Relaxed point defects in ScNbO4 (P2/c)

Each is one defect in a periodic cell, named by the atoms that it adds and removes. Nearby atoms may have rearranged, and its site needn't be the most stable one. Unless it was free, the lattice is the bulk crystal's, which may come from another functional.

Ba in place of one Sc atom (BaNb16O64Sc15, charge +1), loosely relaxed in r2SCAN:
96
Lattice="9.6426 -5.6885 -0.0158 -9.6426 -5.6885 0.0158 0.1735 -5.6885 -10.1837" pbc="T T T"
O -3.3 -14.784 -9.917
O 1.55 -9.262 -9.885
O -3.378 -9.148 -9.905
O 1.339 -6.616 -9.888
O 1.328 -12.073 -9.829
O -3.562 -12.001 -9.767
O 6.093 -12.026 -9.777
Ba 0.551 -15.694 -9.312
Sc 5.02 -10.28 -8.954
Nb -2.275 -13.143 -8.919
Nb 2.709 -13.018 -8.931
Sc -4.712 -10.357 -8.917
Sc 0.113 -10.362 -8.949
Nb 2.588 -7.572 -8.912
Nb -2.263 -7.467 -8.927
O -5.856 -12.004 -8.1
O -1.066 -11.949 -8.091
O 3.946 -11.927 -8.136
O -6.294 -9.168 -8.113
O -1.039 -6.33 -8.122
O -1.327 -14.746 -7.964
O -1.226 -9.137 -7.986
O 3.618 -9.172 -7.941
O 1.022 -13.621 -7.811
O -3.402 -7.985 -7.356
O 6.223 -7.916 -7.394
O 1.443 -7.998 -7.335
O -3.604 -10.753 -7.2
O 1.256 -10.767 -7.23
O 6.076 -10.755 -7.21
O 1.341 -5.134 -7
O 2.041 -13.264 -6.788
Nb -2.311 -9.612 -6.409
Nb 2.496 -9.614 -6.363
Nb 7.365 -9.587 -6.432
Sc -4.669 -6.732 -6.353
Sc 0.08 -6.72 -6.448
Sc 4.923 -6.737 -6.394
Sc 0.081 -12.353 -6.328
Nb -7.094 -9.63 -6.279
O 3.774 -10.787 -5.574
O -1.024 -10.74 -5.563
O -1.049 -5.065 -5.566
O -5.814 -10.756 -5.528
O -1.24 -7.957 -5.453
O 3.495 -7.892 -5.482
O 8.405 -7.951 -5.444
O -5.898 -7.979 -5.226
O -3.352 -9.142 -4.795
O 6.228 -9.082 -4.839
O 1.454 -9.165 -4.726
O -8.194 -9.112 -4.741
O -3.567 -6.329 -4.672
O 6.027 -6.295 -4.66
O 1.217 -11.988 -4.565
O 1.143 -6.328 -4.625
Sc 5.022 -10.414 -3.94
Nb -2.296 -7.509 -3.855
Nb 7.258 -7.487 -3.868
Nb 2.45 -7.42 -3.892
Sc -4.745 -10.271 -3.821
Sc 0.036 -10.349 -3.803
Nb -7.137 -7.461 -3.779
Sc 0.033 -4.614 -3.844
O -1.07 -12.035 -3.1
O 3.736 -9.064 -3.073
O -1.09 -6.301 -3.036
O 3.702 -6.291 -3.031
O -1.274 -9.089 -2.877
O -6.056 -6.104 -2.879
O -6.063 -9.065 -2.794
O -1.303 -3.433 -2.843
O -3.464 -7.948 -2.295
O 1.4 -2.308 -2.253
O 1.483 -8.05 -2.202
O 6.207 -7.948 -2.242
O -3.676 -5.099 -2.109
O 1.178 -5.099 -2.146
O 5.918 -5.081 -2.126
O 1.12 -10.704 -1.986
Nb 2.696 -9.719 -1.681
Sc 0.02 -6.74 -1.351
Nb -2.427 -9.609 -1.314
Sc -4.82 -6.796 -1.279
Sc 4.848 -6.731 -1.327
Nb 2.445 -3.973 -1.284
Nb -2.422 -3.945 -1.268
Sc -0.056 -1.197 -1.348
O -1.313 -10.948 -0.71
O -1.152 -5.141 -0.488
O 3.297 -8.103 -0.356
O 3.665 -5.182 -0.442
O -6.028 -5.083 -0.409
O -1.247 -8.022 -0.306
O -1.343 -2.362 -0.297
O 3.552 -2.377 -0.295

Ba in place of one Sc atom (BaNb16O64Sc15, charge +3), loosely relaxed in r2SCAN:
96
Lattice="9.6426 -5.6885 -0.0158 -9.6426 -5.6885 0.0158 0.1735 -5.6885 -10.1837" pbc="T T T"
O 1.547 -14.681 -9.923
O -3.316 -9.157 -9.926
O 1.555 -9.105 -9.859
O 6.18 -11.987 -9.751
O -3.652 -11.893 -9.813
O 1.325 -11.945 -9.764
O 1.335 -6.306 -9.766
O -3.077 -14.732 -9.695
Nb -2.187 -12.83 -9.27
Nb 2.565 -13.128 -8.951
Sc 0.182 -10.299 -8.96
Nb -2.245 -7.551 -8.953
Sc 5.013 -10.308 -8.941
Sc -4.74 -10.246 -8.922
Nb 2.566 -7.404 -8.942
Ba -0.331 -15.569 -8.534
O -0.903 -12.093 -8.122
O -5.773 -11.963 -8.102
O 3.831 -11.946 -8.12
O -1.239 -9.24 -7.978
O -1.012 -6.577 -7.969
O 3.766 -9.062 -7.931
O -5.997 -9.016 -7.88
O 1.41 -13.687 -7.36
O -3.065 -13.46 -7.379
O -3.372 -8.014 -7.363
O 1.532 -8.009 -7.376
O 6.17 -10.83 -7.307
O 1.331 -10.739 -7.261
O -3.56 -10.779 -7.232
O 1.443 -5.237 -7.031
O 7.655 -8.512 -6.738
Sc -4.82 -6.914 -6.457
Sc 0.243 -12.273 -6.416
Nb -2.319 -9.628 -6.389
Nb 2.622 -9.59 -6.42
Sc 4.903 -6.665 -6.376
Nb -7.107 -9.61 -6.349
Sc 0.242 -6.872 -6.334
Nb 6.963 -10.437 -5.71
O -1.358 -13.499 -5.621
O 3.875 -10.783 -5.607
O -1.009 -10.733 -5.571
O -0.851 -5.035 -5.626
O -5.817 -10.768 -5.526
O -1.243 -7.96 -5.399
O 3.619 -7.955 -5.413
O -6.06 -7.984 -5.325
O -8.253 -9.086 -4.784
O -3.423 -9.076 -4.792
O 1.47 -9.122 -4.849
O 1.254 -11.964 -4.667
O 6.123 -9.096 -4.683
O 6.049 -6.298 -4.658
O -3.493 -6.237 -4.742
O 1.226 -6.323 -4.561
Sc 0.128 -10.333 -3.861
Sc -4.78 -10.29 -3.817
Nb -7.233 -7.513 -3.794
Nb 2.531 -7.474 -3.825
Sc 0.161 -4.655 -3.786
Sc 4.664 -10.316 -3.736
Nb -2.24 -7.64 -3.745
Nb 7.201 -7.456 -3.728
O -1.03 -12.09 -3.112
O -5.962 -6.292 -3.029
O -1.095 -6.313 -3.032
O 3.736 -6.277 -2.994
O -1.375 -3.516 -2.969
O -1.297 -9.161 -2.874
O -6.112 -9.091 -2.824
O 3.523 -9.047 -2.799
O 1.355 -7.981 -2.291
O -3.459 -7.927 -2.209
O 6.219 -7.905 -2.168
O 1.344 -2.296 -2.241
O 1.155 -10.777 -2.118
O 5.952 -5.051 -2.115
O -3.699 -5.049 -2.137
O 1.156 -5.043 -2.039
Nb -2.433 -9.631 -1.262
Sc -4.909 -6.713 -1.341
Sc 0.123 -6.73 -1.328
Nb -2.393 -3.975 -1.293
Nb 2.35 -9.592 -1.245
Sc 4.817 -6.713 -1.244
Nb 2.468 -3.893 -1.242
Sc 0.033 -1.042 -1.24
O -1.246 -10.878 -0.638
O -5.995 -5.06 -0.463
O -1.228 -7.98 -0.399
O 3.733 -5.056 -0.444
O 3.535 -7.937 -0.276
O -1.324 -5.307 -0.344
O -1.274 -2.41 -0.341
O 3.522 -2.276 -0.32

Ba in place of one Sc atom (BaNb16O64Sc15, atomic moments summing to 0.9 μB), loosely relaxed in r2SCAN:
96
Lattice="9.6426 -5.6885 -0.0158 -9.6426 -5.6885 0.0158 0.1735 -5.6885 -10.1837" pbc="T T T"
O 1.526 -9.148 -9.921
O 1.378 -6.445 -9.859
O -3.577 -11.986 -9.757
O -3.283 -9.182 -9.834
O 6.436 -9.162 -9.78
O 6.138 -12.001 -9.71
O 1.365 -11.913 -9.69
Ba 0.156 -15.756 -8.913
Nb -2.346 -13.102 -8.885
Nb 2.653 -13.1 -8.935
Sc -4.708 -10.328 -8.934
Sc 0.153 -10.297 -8.912
Sc 5.014 -10.326 -8.89
Nb -2.279 -7.525 -8.892
Nb 2.585 -7.525 -8.933
O -5.834 -12.001 -8.114
O 3.885 -11.985 -8.065
O -1.059 -11.911 -8.134
O -6.13 -9.162 -8.044
O 3.59 -9.18 -7.987
O -1.069 -6.444 -7.967
O -1.219 -9.146 -7.902
O -1.241 -14.389 -7.54
O 1.454 -13.67 -7.416
O 1.433 -8.024 -7.382
O -3.413 -7.994 -7.315
O 6.161 -7.94 -7.349
O -3.587 -10.761 -7.207
O 1.233 -10.822 -7.181
O 6.118 -10.73 -7.16
O 1.399 -5.227 -6.927
Sc 0.005 -12.527 -6.435
Nb 2.486 -9.646 -6.397
Sc 4.895 -6.675 -6.379
Nb -7.111 -9.578 -6.338
Nb -2.33 -9.622 -6.347
Sc 0.13 -6.822 -6.336
Sc -4.665 -6.73 -6.32
Nb 7.285 -9.573 -6.209
O -1.074 -10.801 -5.562
O 3.789 -10.759 -5.561
O -5.823 -10.718 -5.527
O 3.543 -7.928 -5.506
O -1.059 -5.073 -5.512
O -1.248 -7.983 -5.37
O -6.06 -7.928 -5.401
O 8.371 -7.951 -5.256
O -8.244 -9.1 -4.776
O -3.395 -9.102 -4.756
O 1.413 -9.117 -4.833
O 1.184 -12.019 -4.7
O 6.188 -9.079 -4.692
O -3.563 -6.288 -4.619
O 1.185 -6.3 -4.6
O 6.023 -6.285 -4.643
Sc 0.055 -10.339 -3.865
Nb 2.522 -7.415 -3.909
Sc 4.888 -10.397 -3.829
Sc -4.755 -10.29 -3.813
Nb -7.212 -7.463 -3.839
Nb -2.297 -7.464 -3.785
Sc 0.075 -4.648 -3.778
Nb 7.252 -7.414 -3.747
O -1.053 -11.989 -3.039
O 3.587 -9.08 -2.964
O -5.946 -6.289 -3.004
O 3.752 -6.286 -3.014
O -6.115 -9.103 -2.87
O -1.052 -6.329 -2.94
O -1.266 -9.101 -2.848
O -1.281 -3.428 -2.806
O 1.404 -7.95 -2.398
O 1.382 -2.294 -2.269
O -3.448 -7.927 -2.222
O 1.19 -10.762 -2.129
O 6.231 -7.929 -2.15
O -3.656 -5.07 -2.079
O 1.205 -5.111 -2.079
O 5.955 -5.029 -2.114
Nb 2.491 -9.578 -1.449
Nb -2.399 -9.579 -1.286
Sc -4.843 -6.73 -1.302
Sc 4.879 -6.673 -1.279
Nb 2.462 -3.934 -1.294
Sc 0.003 -1.134 -1.303
Sc 0.125 -6.835 -1.206
Nb -2.354 -3.958 -1.243
O -1.268 -10.917 -0.71
O -1.101 -5.134 -0.458
O -5.983 -5.042 -0.482
O 3.719 -5.074 -0.433
O 3.615 -7.939 -0.303
O -1.3 -2.336 -0.257
O 3.547 -2.307 -0.326
O -1.32 -7.983 -0.222
O 1.378 -8.702 -0.099

Ba in place of one Sc atom (BaNb16O64Sc15, charge +2, atomic moments summing to 0.9 μB), loosely relaxed in r2SCAN:
96
Lattice="9.6426 -5.6885 -0.0158 -9.6426 -5.6885 0.0158 0.1735 -5.6885 -10.1837" pbc="T T T"
O 1.558 -14.663 -9.955
O -3.566 -11.862 -9.857
O -3.311 -9.144 -9.903
O 1.539 -9.117 -9.881
O -3.111 -14.782 -9.784
O 1.353 -6.314 -9.754
O 1.342 -11.951 -9.717
O 6.191 -11.982 -9.722
Nb -2.244 -12.928 -9.196
Nb 2.602 -13.137 -8.931
Sc -4.715 -10.276 -8.923
Sc 0.191 -10.319 -8.914
Sc 5.033 -10.331 -8.918
Nb -2.243 -7.551 -8.92
Nb 2.559 -7.45 -8.93
Ba -0.261 -15.628 -8.578
O -0.975 -12.085 -8.101
O -5.764 -12.014 -8.107
O 3.869 -11.997 -8.075
O 3.653 -9.166 -7.973
O -1.246 -9.248 -7.94
O -6.054 -9.098 -7.945
O -1.007 -6.579 -7.941
O 6.11 -7.899 -7.623
O 1.381 -13.71 -7.355
O 1.485 -8.049 -7.388
O 7.349 -8.509 -7.277
O -3.393 -8.025 -7.348
O -3.563 -10.798 -7.217
O 1.266 -10.821 -7.186
O 6.14 -10.798 -7.217
O 1.445 -5.25 -6.985
Nb -7.115 -9.585 -6.355
Nb -2.336 -9.627 -6.363
Nb 2.555 -9.643 -6.415
Sc -4.698 -6.798 -6.365
Sc 0.107 -12.415 -6.338
Sc 0.235 -6.897 -6.294
Sc 4.841 -6.614 -6.323
Nb 7.113 -10.065 -5.802
O 3.816 -10.785 -5.564
O -0.855 -5.139 -5.571
O -1.067 -10.801 -5.543
O -5.817 -10.722 -5.5
O 3.572 -7.948 -5.453
O 8.369 -8.157 -5.382
O -1.241 -7.994 -5.379
O -6.063 -7.936 -5.372
O -8.239 -9.081 -4.771
O 1.429 -9.105 -4.848
O -3.452 -9.009 -4.8
O -3.376 -6.043 -4.756
O 1.22 -11.979 -4.661
O 6.037 -9.024 -4.65
O 6.098 -6.276 -4.68
O 1.251 -6.327 -4.543
Sc 0.103 -10.312 -3.855
Sc -4.756 -10.266 -3.8
Sc 4.737 -10.346 -3.755
Nb -7.218 -7.492 -3.814
Nb -2.282 -7.486 -3.798
Nb 2.554 -7.481 -3.82
Nb 7.272 -7.426 -3.752
Sc 0.177 -4.655 -3.771
O -1.016 -12.038 -3.056
O -5.927 -6.312 -3.028
O -1.049 -6.316 -2.993
O 3.787 -6.295 -3.01
O -1.292 -9.103 -2.905
O -1.343 -3.513 -2.937
O -6.104 -9.091 -2.838
O 3.54 -9.073 -2.83
O 1.384 -7.967 -2.277
O -3.449 -7.905 -2.262
O 6.275 -7.893 -2.17
O 1.366 -2.287 -2.246
O 1.181 -10.769 -2.128
O -3.667 -5.054 -2.119
O 5.98 -5.056 -2.13
O 1.21 -5.065 -2.047
Nb -2.383 -9.617 -1.334
Nb 2.378 -9.584 -1.264
Sc -4.884 -6.711 -1.331
Sc 0.144 -6.72 -1.289
Nb -2.374 -3.953 -1.278
Sc 4.869 -6.713 -1.249
Nb 2.489 -3.894 -1.245
Sc 0.052 -1.048 -1.232
O -1.209 -10.849 -0.656
O -5.97 -5.055 -0.464
O -1.256 -7.949 -0.369
O -1.196 -5.19 -0.392
O 3.755 -5.054 -0.445
O 3.548 -7.909 -0.285
O -1.279 -2.355 -0.313
O 3.528 -2.272 -0.319

Zr in place of one Nb atom (Nb15O64Sc16Zr, charge +1), loosely relaxed in r2SCAN:
96
Lattice="9.6426 -5.6885 -0.0158 -9.6426 -5.6885 0.0158 0.1735 -5.6885 -10.1837" pbc="T T T"
O -3.284 -14.816 -9.871
O -3.351 -9.114 -9.863
O 1.506 -9.125 -9.886
O 1.161 -11.954 -9.802
O 6.137 -11.984 -9.764
O -3.49 -12.024 -9.745
O 1.277 -6.357 -9.691
O 1.976 -15.091 -9.392
Sc -4.616 -10.458 -8.958
Sc 0.1 -16.146 -8.858
Nb -2.209 -13.181 -8.908
Zr 2.562 -12.953 -8.916
Sc 0.127 -10.333 -8.948
Sc 4.999 -10.333 -8.884
Nb -2.307 -7.492 -8.908
Nb 2.564 -7.515 -8.915
O -6.494 -9.405 -8.425
O -5.792 -12.046 -8.124
O -1.01 -11.984 -8.067
O -1.025 -6.337 -8.071
O -1.166 -14.803 -7.953
O 3.966 -11.954 -8.03
O -1.232 -9.129 -7.945
O 3.62 -9.126 -7.946
O 6.304 -7.938 -7.35
O -3.422 -7.987 -7.337
O 1.458 -7.968 -7.321
O 1.514 -13.597 -7.222
O -3.575 -10.759 -7.197
O 1.304 -10.781 -7.233
O 6.133 -10.741 -7.171
O 1.186 -5.095 -7.118
Nb -2.297 -9.618 -6.362
Nb 2.527 -9.6 -6.363
Nb 7.366 -9.557 -6.37
Sc 0.089 -6.78 -6.356
Sc 4.918 -6.732 -6.395
Sc 0.12 -12.371 -6.34
Nb -7.314 -9.543 -6.27
Sc -4.675 -6.703 -6.326
O -5.872 -10.66 -5.667
O -1.051 -5.066 -5.551
O -1.022 -10.733 -5.513
O 3.8 -10.729 -5.531
O -1.234 -13.599 -5.394
O -6.087 -7.953 -5.433
O -1.271 -7.963 -5.417
O 3.538 -7.903 -5.43
O -3.411 -9.116 -4.783
O 1.423 -9.12 -4.77
O 6.261 -9.08 -4.79
O 6.025 -6.285 -4.67
O 1.37 -3.458 -4.707
O 1.239 -11.987 -4.599
O -3.58 -6.306 -4.604
O 1.186 -6.3 -4.633
Sc 4.978 -10.352 -3.857
Sc -4.787 -10.329 -3.874
Sc 0.098 -10.33 -3.758
Nb -7.122 -7.454 -3.786
Nb -2.345 -7.516 -3.816
Nb 2.434 -7.454 -3.846
Nb 7.298 -7.425 -3.832
Sc -0.026 -4.665 -3.791
O -1.07 -11.975 -2.978
O -5.875 -6.3 -2.999
O -1.11 -6.307 -3.027
O 3.714 -6.298 -3.05
O -6.112 -9.12 -2.862
O 3.583 -9.146 -2.94
O -1.309 -3.392 -2.858
O -1.279 -9.116 -2.85
O 6.188 -7.91 -2.254
O -3.418 -7.962 -2.214
O 1.398 -7.953 -2.2
O 1.416 -2.214 -2.217
O -3.639 -5.065 -2.081
O 1.153 -5.04 -2.118
O 5.976 -5.043 -2.135
O 1.183 -10.659 -1.965
Nb 2.624 -9.542 -1.362
Nb -2.392 -9.617 -1.269
Sc -4.778 -6.78 -1.275
Sc -0.014 -6.702 -1.306
Sc 4.833 -6.682 -1.307
Nb -2.413 -3.869 -1.277
Nb 2.425 -3.911 -1.285
Sc 0.036 -1.043 -1.252
O -5.877 -5.096 -0.513
O -1.179 -5.053 -0.478
O -1.115 -10.76 -0.436
O 3.439 -7.908 -0.425
O 3.651 -5.091 -0.416
O -1.266 -7.987 -0.294
O -1.35 -2.25 -0.298
O 3.495 -2.279 -0.327

Zr in place of one Nb atom (Nb15O64Sc16Zr, charge +3), loosely relaxed in r2SCAN:
96
Lattice="9.6426 -5.6885 -0.0158 -9.6426 -5.6885 0.0158 0.1735 -5.6885 -10.1837" pbc="T T T"
O 1.434 -14.863 -9.955
O -3.261 -14.764 -9.903
O 1.504 -9.164 -9.895
O -3.328 -9.117 -9.844
O 1.277 -6.338 -9.756
O -3.478 -12.013 -9.743
O 6.021 -11.978 -9.702
Sc 5.002 -10.203 -9.01
Sc 0.108 -16.083 -8.91
Zr 2.601 -13.599 -8.901
Nb -2.184 -13.147 -8.922
Sc -4.633 -10.419 -8.94
Sc -0.019 -10.08 -8.938
Nb 2.548 -7.476 -8.948
Nb -2.34 -7.434 -8.888
O 2.334 -11.366 -8.498
O -0.81 -11.976 -8.229
O -5.821 -12.034 -8.1
O 3.67 -11.861 -8.13
O -1.05 -6.298 -8.08
O -1.198 -14.794 -7.961
O -5.965 -9.204 -7.891
O 3.646 -9.088 -7.94
O -1.271 -9.031 -7.898
O 1.519 -10.907 -7.379
O 1.409 -8.044 -7.382
O 6.342 -7.907 -7.355
O 1.41 -13.769 -7.271
O -3.423 -7.918 -7.301
O -3.53 -10.77 -7.212
O 6.02 -10.736 -7.234
O 1.273 -5.146 -7.196
Sc 0.073 -12.539 -6.38
Nb 7.31 -9.61 -6.405
Sc 0.079 -6.775 -6.382
Sc 4.986 -6.685 -6.402
Nb -7.194 -9.663 -6.265
Nb -2.337 -9.594 -6.327
Nb 2.691 -9.361 -6.258
Sc -4.732 -6.701 -6.294
O -0.982 -10.759 -5.673
O 3.774 -10.733 -5.554
O -1.061 -5.075 -5.578
O -5.851 -10.777 -5.531
O -1.286 -7.964 -5.407
O 8.391 -7.992 -5.395
O -6.111 -7.939 -5.415
O 3.6 -7.885 -5.394
O -3.431 -9.132 -4.761
O 1.373 -9.087 -4.833
O 6.225 -9.128 -4.808
O 1.204 -12.015 -4.706
O 1.185 -6.301 -4.65
O 6.054 -6.296 -4.654
O 1.425 -3.474 -4.719
O -3.642 -6.306 -4.64
Sc 0.053 -10.374 -3.87
Sc -4.78 -10.361 -3.793
Sc 4.914 -10.337 -3.795
Nb -2.408 -7.512 -3.845
Nb 7.27 -7.49 -3.826
Nb -7.17 -7.445 -3.811
Nb 2.396 -7.431 -3.755
Sc -0.003 -4.62 -3.836
O -1.163 -6.267 -3.077
O -1.112 -11.989 -3.032
O 3.455 -9.153 -2.959
O -5.907 -6.303 -2.987
O 3.702 -6.307 -3.003
O -6.121 -9.112 -2.869
O -1.264 -9.091 -2.873
O -1.295 -3.411 -2.814
O -3.443 -7.964 -2.242
O 6.18 -7.969 -2.229
O 1.343 -7.939 -2.216
O 1.371 -2.268 -2.246
O 1.149 -10.795 -2.149
O -3.65 -5.082 -2.057
O 1.13 -5.139 -2.054
O 5.99 -5.076 -2.092
Sc -0.157 -6.752 -1.47
Nb 2.449 -9.669 -1.36
Nb -2.361 -9.619 -1.304
Sc -4.8 -6.784 -1.264
Sc 4.813 -6.735 -1.276
Nb -2.412 -3.899 -1.253
Nb 2.408 -3.914 -1.33
Sc -0.018 -1.081 -1.293
O -1.161 -10.81 -0.457
O -5.973 -5.116 -0.462
O -1.09 -5.085 -0.459
O 3.649 -5.077 -0.477
O 3.47 -8.01 -0.443
O -1.287 -7.963 -0.33
O 3.488 -2.305 -0.311
O -1.328 -2.308 -0.228

Zr in place of one Nb atom (Nb15O64Sc16Zr, charge +2, atomic moments summing to 0.9 μB), loosely relaxed in r2SCAN:
96
Lattice="9.6426 -5.6885 -0.0158 -9.6426 -5.6885 0.0158 0.1735 -5.6885 -10.1837" pbc="T T T"
O -3.283 -14.812 -9.87
O 1.442 -14.739 -9.94
O 1.474 -9.051 -9.94
O 6.121 -11.99 -9.776
O -3.297 -9.137 -9.836
O 1.315 -6.26 -9.754
O -3.516 -12.017 -9.747
Sc -0.006 -10.079 -9.021
Nb 2.549 -7.449 -8.956
Sc 0.143 -16 -8.916
Zr 2.681 -13.388 -8.851
Nb -2.25 -13.161 -8.913
Sc -4.643 -10.391 -8.926
Sc 4.997 -10.337 -8.945
Nb -2.278 -7.439 -8.896
O 1.627 -11.452 -8.646
O -0.946 -11.959 -8.191
O -5.799 -12.043 -8.093
O 4.004 -12.024 -8.131
O -1.012 -6.281 -8.097
O 3.586 -9.166 -8.011
O -1.182 -14.769 -7.926
O -5.978 -9.182 -7.901
O -1.213 -9.033 -7.882
O 1.306 -10.871 -7.383
O 1.444 -7.992 -7.379
O -3.357 -7.93 -7.313
O 6.311 -7.924 -7.33
O 1.437 -13.748 -7.246
O -3.535 -10.756 -7.198
O 6.098 -10.744 -7.195
O 1.272 -5.13 -7.202
Sc 0.048 -12.526 -6.407
Nb 7.344 -9.599 -6.366
Sc 0.087 -6.76 -6.382
Sc 4.988 -6.67 -6.385
Nb -7.182 -9.642 -6.301
Nb -2.302 -9.591 -6.337
Nb 2.674 -9.419 -6.313
Sc -4.695 -6.741 -6.327
O -1.01 -10.774 -5.616
O 3.769 -10.764 -5.587
O -1.025 -5.068 -5.551
O -5.852 -10.783 -5.539
O -6.082 -7.961 -5.399
O -1.268 -7.962 -5.395
O 3.61 -7.951 -5.44
O 8.395 -7.97 -5.379
O 1.38 -9.122 -4.866
O -3.418 -9.125 -4.769
O 6.235 -9.128 -4.779
O 1.202 -12.016 -4.72
O 1.207 -6.324 -4.652
O 1.438 -3.488 -4.723
O -3.613 -6.298 -4.615
O 6.052 -6.301 -4.635
Sc 0.059 -10.368 -3.845
Sc -4.782 -10.345 -3.813
Sc 4.889 -10.348 -3.819
Nb -7.18 -7.453 -3.835
Nb -2.404 -7.518 -3.832
Nb 2.422 -7.473 -3.784
Nb 7.283 -7.485 -3.808
Sc 0.037 -4.641 -3.802
O -1.131 -6.295 -3.061
O -1.094 -12 -3.001
O -5.915 -6.314 -3.005
O 3.709 -6.324 -3.033
O 3.457 -9.159 -2.938
O -6.122 -9.124 -2.858
O -1.27 -9.107 -2.848
O -1.299 -3.432 -2.827
O 1.339 -7.944 -2.259
O 1.363 -2.268 -2.271
O -3.447 -7.961 -2.225
O 6.193 -7.965 -2.214
O 1.158 -10.77 -2.125
O -3.671 -5.075 -2.073
O 5.977 -5.069 -2.108
O 1.138 -5.139 -2.01
Sc -0.141 -6.792 -1.444
Nb -2.384 -9.627 -1.274
Nb 2.432 -9.619 -1.295
Sc -4.817 -6.763 -1.279
Sc 4.816 -6.727 -1.295
Nb -2.42 -3.913 -1.266
Nb 2.426 -3.9 -1.313
Sc 0.021 -1.068 -1.274
O -5.975 -5.092 -0.45
O -1.115 -5.12 -0.492
O 3.631 -5.094 -0.453
O -1.14 -10.794 -0.448
O 3.48 -7.979 -0.44
O -1.322 -7.969 -0.314
O 3.48 -2.275 -0.333
O -1.293 -2.332 -0.239
